Relaxed structures from a DFT study of the reaction Mo(PhEt)* → Mo* + PhEt* on Mo(110) precovered with 8.0 O per nm²

They can include metastable forms and reference structures, such as a clean host or a free molecule. Learned potentials proposed many of the starting structures, and made any amorphous part.

A slab (Mo64O9), relaxed in rev-vdW-DF2 with the first 32 atoms held:
73
Lattice="10.9074 0 0 -3.6358 10.2836 0 0 0 27.5" pbc="T T F"
Mo 0 0 6
Mo 2.727 0 6
Mo 5.454 0 6
Mo 8.181 0 6
Mo -0.909 2.571 6
Mo 1.818 2.571 6
Mo 4.545 2.571 6
Mo 7.272 2.571 6
Mo -1.818 5.142 6
Mo 0.909 5.142 6
Mo 3.636 5.142 6
Mo 6.363 5.142 6
Mo -2.727 7.713 6
Mo 0 7.713 6
Mo 2.727 7.713 6
Mo 5.454 7.713 6
Mo 0.909 1.285 8.226
Mo 3.636 1.285 8.226
Mo 6.363 1.285 8.226
Mo 9.089 1.285 8.226
Mo 0 3.856 8.226
Mo 2.727 3.856 8.226
Mo 5.454 3.856 8.226
Mo 8.181 3.856 8.226
Mo -0.909 6.427 8.226
Mo 1.818 6.427 8.226
Mo 4.545 6.427 8.226
Mo 7.272 6.427 8.226
Mo -1.818 8.998 8.226
Mo 0.909 8.998 8.226
Mo 3.636 8.998 8.226
Mo 6.363 8.998 8.226
Mo 0.01 0 10.428
Mo 2.708 0.015 10.399
Mo 6.34 5.153 10.428
Mo -0.01 7.733 10.441
Mo 1.81 10.276 10.434
Mo 4.552 10.274 10.439
Mo 1.821 2.554 10.481
Mo 4.529 2.566 10.494
Mo 7.256 2.568 10.488
Mo 9.988 2.571 10.513
Mo 0.915 5.141 10.465
Mo 3.617 5.131 10.495
Mo 9.079 5.161 10.499
Mo -2.728 7.733 10.476
Mo 2.735 7.703 10.516
Mo 5.461 7.719 10.493
Mo -1.841 8.997 12.646
Mo 0.8 9.066 12.569
Mo 0.993 1.238 12.674
Mo 3.717 1.284 12.671
Mo 6.476 1.271 12.676
Mo 9.205 1.252 12.701
Mo 0.01 3.884 12.676
Mo 5.457 3.891 12.667
Mo 8.024 3.946 12.702
Mo -0.909 6.392 12.693
Mo 4.595 6.355 12.701
Mo 7.205 6.38 12.675
Mo 1.7 6.512 12.709
Mo 3.547 9.058 12.701
Mo 6.248 9.06 12.684
Mo 2.58 3.921 12.839
O -0.331 2.233 13.837
O 7.843 2.235 13.847
O 5.099 2.303 13.82
O -2.451 7.44 13.808
O 4.953 8.078 13.845
O 2.098 8.179 13.831
O 2.362 2.229 13.867
O -1.365 4.782 13.852
O 3.097 5.54 13.876
